Relaxed crystal structures

LiMn5Te6 (P-31m), relaxed in r2SCAN:
{"group": "P-31m", "cell": {"a": 7.158, "c": 6.525}, "sites": [["Li", "1a", 0, 0, 0], ["Mn", "2c", "1/3", "2/3", 0], ["Mn", "1b", 0, 0, 0.5], ["Mn", "2d", "1/3", "2/3", 0.5], ["Te", "6k", 0.3355, 0, 0.2519]]}
